Relaxed surfaces of Al4Ru4Ta (Cmmm)

Miller indices refer to the conventional cell with roughly a = 4.3 Å, b = 26.6 Å, c = 4.3 Å. A slab's termination, or an adsorbate's site, needn't be the most stable one. Unless it was free, the lattice is the bulk crystal's, which may come from another functional.

A (010) slab (8 Al, 8 Ru and 2 Ta atoms), relaxed in r2SCAN:
18
Lattice="4.3364 0 0 0 4.3359 0 0 0 26.6873" pbc="T T F"
Al 2.168 0 7.499
Al 0 2.168 7.535
Ru 0 0 8.734
Ru 2.168 2.168 8.734
Ta 2.168 0 10.391
Al 0 2.168 10.368
Ru 0 0 11.858
Ru 2.168 2.168 11.859
Al 2.168 0 13.344
Al 0 2.168 13.344
Ru 0 0 14.829
Ru 2.168 2.168 14.829
Ta 2.168 0 16.296
Al 0 2.168 16.319
Ru 0 0 17.953
Ru 2.168 2.168 17.953
Al 2.168 0 19.188
Al 0 2.168 19.152

A (010) slab with H added as an adsorbate (16 Al, 1 H, 16 Ru and 4 Ta atoms), relaxed in r2SCAN with the first 24 atoms held:
37
Lattice="4.3364 4.3359 0 -4.3364 4.3359 0 0 0 26.6873" pbc="T T F"
Al -2.168 4.336 6.249
Al 2.168 4.336 6.249
Al 0 2.168 6.285
Al 0 6.504 6.285
Ru 0 0 7.484
Ru -2.168 2.168 7.484
Ru 2.168 2.168 7.484
Ru 0 4.336 7.484
Al 0 2.168 9.118
Ta -2.168 4.336 9.141
Ta 2.168 4.336 9.141
Al 0 6.504 9.118
Ru 0 0 10.608
Ru -2.168 2.168 10.609
Ru 2.168 2.168 10.609
Ru 0 4.336 10.608
Al 0 2.168 12.094
Al -2.168 4.336 12.094
Al 2.168 4.336 12.094
Al 0 6.504 12.094
Ru 0 0 13.579
Ru -2.168 2.168 13.579
Ru 2.168 2.168 13.579
Ru 0 4.336 13.579
Al 0 2.168 15.113
Ta -2.168 4.336 15.055
Ta 2.168 4.336 15.055
Al 0 6.504 15.083
Ru 0 0.011 16.698
Ru -2.157 2.168 16.698
Ru 2.157 2.168 16.698
Ru 0 4.325 16.698
Al -2.168 4.336 17.928
Al 2.168 4.336 17.928
Al 0 6.504 17.873
Al 0 2.168 18.18
H 0 2.168 19.789

A (010) slab with H added as an adsorbate (16 Al, 1 H, 16 Ru and 4 Ta atoms), relaxed in r2SCAN with the first 24 atoms held:
37
Lattice="4.3364 4.3359 0 -4.3364 4.3359 0 0 0 26.6873" pbc="T T F"
Al -2.168 4.336 6.249
Al 2.168 4.336 6.249
Al 0 2.168 6.285
Al 0 6.504 6.285
Ru 0 0 7.484
Ru -2.168 2.168 7.484
Ru 2.168 2.168 7.484
Ru 0 4.336 7.484
Al 0 2.168 9.118
Ta -2.168 4.336 9.141
Ta 2.168 4.336 9.141
Al 0 6.504 9.118
Ru 0 0 10.608
Ru -2.168 2.168 10.609
Ru 2.168 2.168 10.609
Ru 0 4.336 10.608
Al 0 2.168 12.094
Al -2.168 4.336 12.094
Al 2.168 4.336 12.094
Al 0 6.504 12.094
Ru 0 0 13.579
Ru -2.168 2.168 13.579
Ru 2.168 2.168 13.579
Ru 0 4.336 13.579
Ta -2.168 4.342 15.03
Ta 2.168 4.33 15.03
Al 0.007 2.168 15.053
Al -0.007 6.504 15.053
Ru -2.168 2.168 16.628
Ru 0 0 16.725
Ru 0 4.336 16.725
Ru 2.168 2.168 16.812
Al -0.078 2.168 17.89
Al -2.168 4.248 17.93
Al 2.168 4.424 17.93
Al 0.078 6.504 17.89
H 2.168 2.168 18.471

A (010) slab with CO added as an adsorbate (16 Al, 1 C, 1 O, 16 Ru and 4 Ta atoms), relaxed in r2SCAN with the first 24 atoms held:
38
Lattice="4.3364 4.3359 0 -4.3364 4.3359 0 0 0 26.6873" pbc="T T F"
Al -2.168 4.336 6.249
Al 2.168 4.336 6.249
Al 0 2.168 6.285
Al 0 6.504 6.285
Ru 0 0 7.484
Ru -2.168 2.168 7.484
Ru 2.168 2.168 7.484
Ru 0 4.336 7.484
Al 0 2.168 9.118
Ta -2.168 4.336 9.141
Ta 2.168 4.336 9.141
Al 0 6.504 9.118
Ru 0 0 10.608
Ru -2.168 2.168 10.609
Ru 2.168 2.168 10.609
Ru 0 4.336 10.608
Al 0 2.168 12.094
Al -2.168 4.336 12.094
Al 2.168 4.336 12.094
Al 0 6.504 12.094
Ru 0 0 13.579
Ru -2.168 2.168 13.579
Ru 2.168 2.168 13.579
Ru 0 4.336 13.579
Ta -2.168 4.336 15.044
Ta 2.168 4.336 15.044
Al 0 2.168 15.084
Al 0 6.504 15.072
Ru 0 0.009 16.703
Ru -2.159 2.167 16.703
Ru 2.158 2.167 16.702
Ru 0 4.325 16.702
Al -2.168 4.335 17.929
Al 2.167 4.335 17.929
Al 0 6.502 17.884
Al 0 2.168 17.992
C -0.002 2.141 20.003
O -0.002 2.12 21.146

A (010) slab with CO added as an adsorbate (16 Al, 1 C, 1 O, 16 Ru and 4 Ta atoms), relaxed in r2SCAN with the first 24 atoms held:
38
Lattice="4.3364 4.3359 0 -4.3364 4.3359 0 0 0 26.6873" pbc="T T F"
Al -2.168 4.336 6.249
Al 2.168 4.336 6.249
Al 0 2.168 6.285
Al 0 6.504 6.285
Ru 0 0 7.484
Ru -2.168 2.168 7.484
Ru 2.168 2.168 7.484
Ru 0 4.336 7.484
Al 0 2.168 9.118
Ta -2.168 4.336 9.141
Ta 2.168 4.336 9.141
Al 0 6.504 9.118
Ru 0 0 10.608
Ru -2.168 2.168 10.609
Ru 2.168 2.168 10.609
Ru 0 4.336 10.608
Al 0 2.168 12.094
Al -2.168 4.336 12.094
Al 2.168 4.336 12.094
Al 0 6.504 12.094
Ru 0 0 13.579
Ru -2.168 2.168 13.579
Ru 2.168 2.168 13.579
Ru 0 4.336 13.579
Ta 2.172 4.322 15.049
Al 0.004 2.169 15.084
Ta -2.174 4.351 15.066
Al -0.005 6.505 15.058
Ru -2.164 2.176 16.659
Ru -0.003 4.349 16.677
Ru 4.319 4.333 16.685
Ru 2.121 2.138 16.828
Al 2.156 4.397 17.912
Al 0.042 6.5 17.868
Al -0.14 2.28 18.019
Al -2.084 4.159 18.076
C -2.689 5.82 18.796
O 0.803 2.038 19.605

A (010) slab (16 Al, 16 Ru and 4 Ta atoms), relaxed in HSE06+D4 with the first 24 atoms held:
36
Lattice="4.3364 4.3359 0 -4.3364 4.3359 0 0 0 26.6873" pbc="T T F"
Al -2.168 4.336 6.249
Al 2.168 4.336 6.249
Al 0 2.168 6.285
Al 0 6.504 6.285
Ru 0 0 7.484
Ru -2.168 2.168 7.484
Ru 2.168 2.168 7.484
Ru 0 4.336 7.484
Al 0 2.168 9.118
Ta -2.168 4.336 9.141
Ta 2.168 4.336 9.141
Al 0 6.504 9.118
Ru 0 0 10.608
Ru -2.168 2.168 10.609
Ru 2.168 2.168 10.609
Ru 0 4.336 10.608
Al 0 2.168 12.094
Al -2.168 4.336 12.094
Al 2.168 4.336 12.094
Al 0 6.504 12.094
Ru 0 0 13.579
Ru -2.168 2.168 13.579
Ru 2.168 2.168 13.579
Ru 0 4.336 13.579
Al 0 2.168 15.02
Ta -2.168 4.336 15.01
Ta 2.168 4.336 15.01
Al 0 6.504 15.02
Ru 0 0 16.648
Ru -2.168 2.168 16.648
Ru 2.168 2.168 16.648
Ru 0 4.336 16.648
Al 0 2.168 17.826
Al 0 6.504 17.826
Al -2.168 4.336 17.87
Al 2.168 4.336 17.87

A (010) slab with CO added as an adsorbate (16 Al, 1 C, 1 O, 16 Ru and 4 Ta atoms), relaxed in HSE06+D4 with the first 24 atoms held:
38
Lattice="4.3364 4.3359 0 -4.3364 4.3359 0 0 0 26.6873" pbc="T T F"
Al -2.168 4.336 6.249
Al 2.168 4.336 6.249
Al 0 2.168 6.285
Al 0 6.504 6.285
Ru 0 0 7.484
Ru -2.168 2.168 7.484
Ru 2.168 2.168 7.484
Ru 0 4.336 7.484
Al 0 2.168 9.118
Ta -2.168 4.336 9.141
Ta 2.168 4.336 9.141
Al 0 6.504 9.118
Ru 0 0 10.608
Ru -2.168 2.168 10.609
Ru 2.168 2.168 10.609
Ru 0 4.336 10.608
Al 0 2.168 12.094
Al -2.168 4.336 12.094
Al 2.168 4.336 12.094
Al 0 6.504 12.094
Ru 0 0 13.579
Ru -2.168 2.168 13.579
Ru 2.168 2.168 13.579
Ru 0 4.336 13.579
Al 0 2.168 15.032
Ta -2.168 4.336 15.008
Ta 2.168 4.336 15.008
Al 0 6.503 15.02
Ru 0 0.005 16.646
Ru -2.162 2.168 16.647
Ru 2.162 2.168 16.647
Ru 0 4.329 16.647
Al 0 6.503 17.817
Al 0 2.165 17.89
Al -2.168 4.335 17.861
Al 2.168 4.336 17.861
C 0 2.184 19.923
O 0.001 2.207 21.056
